Relaxed surfaces of BaPdO2 (Cmcm)

Miller indices refer to the conventional cell with roughly a = 4.7 Å, b = 11.2 Å, c = 6.0 Å. A slab's termination, or an adsorbate's site, needn't be the most stable one. Unless it was free, the lattice is the bulk crystal's, which may come from another functional.

A (201) slab with OH added as an adsorbate (8 Ba, 1 H, 17 O and 8 Pd atoms, net moment 1 μB), relaxed in r2SCAN with the first 9 atoms held:
34
Lattice="8.494 0 0 1.1983 8.4091 0 0 0 24.3569" pbc="T T F"
O 7.988 5.007 6.966
Ba 8.124 2.605 7.256
Pd 6.065 5.094 7.313
O 4.067 5.347 7.816
O 5.798 3.337 8.106
Ba 1.581 5.854 8.196
Pd 3.799 3.361 8.338
O 1.763 3.34 8.67
O 3.688 1.409 8.942
Pd 1.703 1.389 9.273
Ba 5.088 7.274 9.424
O 8.185 1.589 9.692
O 2.642 7.859 9.851
Pd 9.183 8.067 10.353
Ba 5.753 2.222 10.494
O 9.134 6.105 10.884
O 7.235 8.113 11
Ba 0.87 3.553 11.345
Pd 7.193 6.157 11.528
O 5.233 6.375 12.049
O 6.976 4.224 12.15
Pd 4.984 4.413 12.552
Ba 2.676 6.855 12.582
O 3.015 4.355 12.865
O 4.904 2.457 13.129
Pd 2.872 2.515 13.554
Ba 6.358 8.406 13.643
O 0.886 2.691 13.875
O 2.552 0.626 14.043
Pd 0.6 0.767 14.457
Ba 7.119 3.351 14.627
O 7.189 0.941 14.846
O 1.576 7.216 14.917
H 9.279 7.307 15.459

A (201) slab with OH added as an adsorbate (8 Ba, 1 H, 17 O and 8 Pd atoms, net moment 1 μB), relaxed in r2SCAN with the first 9 atoms held:
34
Lattice="8.494 0 0 1.1983 8.4091 0 0 0 24.3569" pbc="T T F"
O 7.988 5.007 6.966
Ba 8.124 2.605 7.256
Pd 6.065 5.094 7.313
O 4.067 5.347 7.816
O 5.798 3.337 8.106
Ba 1.581 5.854 8.196
Pd 3.799 3.361 8.338
O 1.763 3.34 8.67
O 3.688 1.409 8.942
Pd 1.703 1.388 9.272
Ba 5.089 7.271 9.423
O 8.186 1.582 9.691
O 2.646 7.859 9.853
Pd 9.188 8.062 10.357
Ba 5.754 2.213 10.493
O 9.142 6.104 10.895
O 7.239 8.104 10.997
Ba 0.876 3.548 11.351
Pd 7.197 6.149 11.526
O 5.237 6.36 12.043
O 6.985 4.217 12.153
Pd 4.992 4.401 12.553
Ba 2.686 6.844 12.584
O 3.022 4.343 12.858
O 4.913 2.446 13.131
Pd 2.881 2.501 13.55
Ba 6.367 8.384 13.646
O 0.892 2.666 13.867
O 2.566 0.615 14.049
Pd 0.619 0.745 14.471
Ba 7.12 3.313 14.624
O 7.199 0.903 14.829
O 1.658 7.199 14.951
H 9.367 7.212 15.506

A (201) slab with O added as an adsorbate (8 Ba, 17 O and 8 Pd atoms), relaxed in r2SCAN with the first 9 atoms held:
33
Lattice="8.494 0 0 1.1983 8.4091 0 0 0 24.3569" pbc="T T F"
O 7.988 5.007 6.966
Ba 8.124 2.605 7.256
Pd 6.065 5.094 7.313
O 4.067 5.347 7.816
O 5.798 3.337 8.106
Ba 1.581 5.854 8.196
Pd 3.799 3.361 8.338
O 1.763 3.34 8.67
O 3.688 1.409 8.942
Pd 1.702 1.389 9.277
Ba 5.09 7.284 9.402
O 8.188 1.592 9.701
O 2.643 7.859 9.873
Pd 9.175 8.069 10.349
Ba 5.766 2.231 10.505
O 9.129 6.105 10.876
O 7.219 8.104 10.972
Ba 0.967 3.567 11.356
Pd 7.188 6.148 11.505
O 5.211 6.359 12.014
O 7.025 4.213 12.158
Pd 5.01 4.416 12.588
Ba 2.669 6.907 12.558
O 3.056 4.427 12.967
O 4.98 2.443 13.177
Pd 2.92 2.491 13.54
Ba 6.222 8.328 13.615
O 2.518 0.5 13.914
O 0.958 2.702 13.883
Pd 0.544 0.818 14.44
Ba 7.134 3.315 14.531
O 8.827 7.772 15.006
O 7.155 0.708 15.085

A (201) slab with O added as an adsorbate (8 Ba, 17 O and 8 Pd atoms), relaxed in r2SCAN with the first 9 atoms held:
33
Lattice="8.494 0 0 1.1983 8.4091 0 0 0 24.3569" pbc="T T F"
O 7.988 5.007 6.966
Ba 8.124 2.605 7.256
Pd 6.065 5.094 7.313
O 4.067 5.347 7.816
O 5.798 3.337 8.106
Ba 1.581 5.854 8.196
Pd 3.799 3.361 8.338
O 1.763 3.34 8.67
O 3.688 1.409 8.942
Pd 1.707 1.384 9.272
Ba 5.082 7.257 9.493
O 8.203 1.574 9.695
O 2.645 7.856 9.848
Pd 9.183 8.045 10.336
Ba 5.768 2.184 10.489
O 9.123 6.08 10.824
O 7.246 8.073 10.986
Ba 0.882 3.568 11.351
Pd 7.201 6.123 11.54
O 6.969 4.182 12.144
O 5.287 6.317 12.139
Pd 4.954 4.36 12.535
Ba 2.648 6.932 12.642
O 4.681 2.385 12.897
O 3 4.39 12.883
Pd 2.782 2.511 13.532
Ba 5.483 0.048 13.758
O 2.281 0.627 13.993
O 0.939 2.845 14.109
O 9.206 7.625 14.185
Pd 0.278 0.982 14.355
Ba 7.278 3.925 14.72
O 6.99 1.618 14.92

A (201) slab with O added as an adsorbate (8 Ba, 17 O and 8 Pd atoms, net moment 2 μB), relaxed in r2SCAN with the first 9 atoms held:
33
Lattice="8.494 0 0 1.1983 8.4091 0 0 0 24.3569" pbc="T T F"
O 7.988 5.007 6.966
Ba 8.124 2.605 7.256
Pd 6.065 5.094 7.313
O 4.067 5.347 7.816
O 5.798 3.337 8.106
Ba 1.581 5.854 8.196
Pd 3.799 3.361 8.338
O 1.763 3.34 8.67
O 3.688 1.409 8.942
Pd 1.707 1.387 9.276
Ba 5.094 7.261 9.464
O 8.199 1.579 9.702
O 2.653 7.856 9.851
Pd 9.189 8.049 10.345
Ba 5.752 2.188 10.482
O 9.133 6.081 10.843
O 7.256 8.084 11.006
Ba 0.858 3.566 11.341
Pd 7.196 6.131 11.537
O 6.948 4.185 12.129
O 5.272 6.347 12.129
Pd 4.947 4.372 12.53
Ba 2.69 6.921 12.582
O 4.725 2.389 12.943
O 2.997 4.378 12.905
Pd 2.784 2.525 13.549
Ba 5.448 0.065 13.73
O 2.32 0.647 13.956
O 0.89 2.855 14.072
O 9.327 7.623 14.233
Pd 0.311 0.985 14.387
Ba 7.185 3.856 14.694
O 7.017 1.545 14.979

A (201) slab with O2H added as an adsorbate (8 Ba, 1 H, 18 O and 8 Pd atoms, net moment 1 μB), relaxed in r2SCAN with the first 9 atoms held:
35
Lattice="8.494 0 0 1.1983 8.4091 0 0 0 24.3569" pbc="T T F"
O 7.988 5.007 6.966
Ba 8.124 2.605 7.256
Pd 6.065 5.094 7.313
O 4.067 5.347 7.816
O 5.798 3.337 8.106
Ba 1.581 5.854 8.196
Pd 3.799 3.361 8.338
O 1.763 3.34 8.67
O 3.688 1.409 8.942
Pd 1.703 1.384 9.268
Ba 5.097 7.278 9.443
O 8.191 1.587 9.697
O 2.638 7.851 9.842
Pd 9.175 8.066 10.355
Ba 5.759 2.234 10.504
O 9.114 6.103 10.874
O 7.237 8.123 11.028
Ba 0.919 3.558 11.317
Pd 7.185 6.172 11.56
O 5.241 6.396 12.131
O 6.981 4.224 12.157
Ba 2.694 6.892 12.549
Pd 4.957 4.408 12.579
O 2.977 4.397 12.893
O 4.798 2.441 13.02
Pd 2.812 2.478 13.517
Ba 5.083 0.063 13.692
O 0.863 2.683 13.938
O 2.399 0.503 13.982
Pd 0.444 0.845 14.534
Ba 7.403 3.998 14.615
O 8.455 6.913 14.83
O 1.252 7.344 14.923
O 7.058 1.426 15.217
H 7.045 0.946 16.053

A (201) slab with O2H added as an adsorbate (8 Ba, 1 H, 18 O and 8 Pd atoms, net moment 1 μB), relaxed in r2SCAN with the first 9 atoms held:
35
Lattice="8.494 0 0 1.1983 8.4091 0 0 0 24.3569" pbc="T T F"
O 7.988 5.007 6.966
Ba 8.124 2.605 7.256
Pd 6.065 5.094 7.313
O 4.067 5.347 7.816
O 5.798 3.337 8.106
Ba 1.581 5.854 8.196
Pd 3.799 3.361 8.338
O 1.763 3.34 8.67
O 3.688 1.409 8.942
Pd 1.704 1.389 9.272
Ba 5.093 7.274 9.422
O 8.188 1.587 9.693
O 2.645 7.858 9.849
Pd 9.184 8.064 10.346
Ba 5.754 2.219 10.5
O 9.136 6.101 10.87
O 7.238 8.107 10.987
Ba 0.873 3.548 11.349
Pd 7.193 6.15 11.514
O 5.239 6.366 12.047
O 6.983 4.223 12.152
Pd 4.992 4.403 12.56
Ba 2.682 6.853 12.556
O 3.026 4.343 12.881
O 4.9 2.451 13.118
Pd 2.872 2.491 13.539
Ba 6.374 8.393 13.648
O 0.895 2.678 13.873
O 2.511 0.586 13.973
Pd 0.553 0.772 14.446
Ba 7.191 3.494 14.676
O 1.441 7.214 14.857
O 7.173 1.054 14.977
O 8.556 6.984 15.303
H 8.344 7.972 15.454

A (201) slab (8 Ba, 16 O and 8 Pd atoms), relaxed in r2SCAN with the first 9 atoms held:
32
Lattice="8.494 0 0 1.1983 8.4091 0 0 0 24.3569" pbc="T T F"
O 7.988 5.007 6.966
Ba 8.124 2.605 7.256
Pd 6.065 5.094 7.313
O 4.067 5.347 7.816
O 5.798 3.337 8.106
Ba 1.581 5.854 8.196
Pd 3.799 3.361 8.338
O 1.763 3.34 8.67
O 3.688 1.409 8.942
Pd 1.703 1.389 9.275
Ba 5.113 7.286 9.377
O 8.183 1.586 9.688
O 2.653 7.855 9.86
Pd 9.178 8.065 10.344
Ba 5.754 2.23 10.512
O 9.135 6.109 10.89
O 7.226 8.095 10.956
Ba 0.915 3.571 11.344
Pd 7.186 6.144 11.512
O 5.219 6.356 12.005
O 6.98 4.214 12.174
Ba 2.757 6.928 12.475
Pd 4.966 4.412 12.579
O 2.978 4.391 12.905
O 4.902 2.457 13.169
Pd 2.87 2.44 13.52
Ba 6.287 8.354 13.66
O 0.874 2.473 13.772
O 2.607 0.456 14.053
Pd 0.605 0.704 14.544
Ba 7.032 3.194 14.597
O 7.173 0.792 14.878
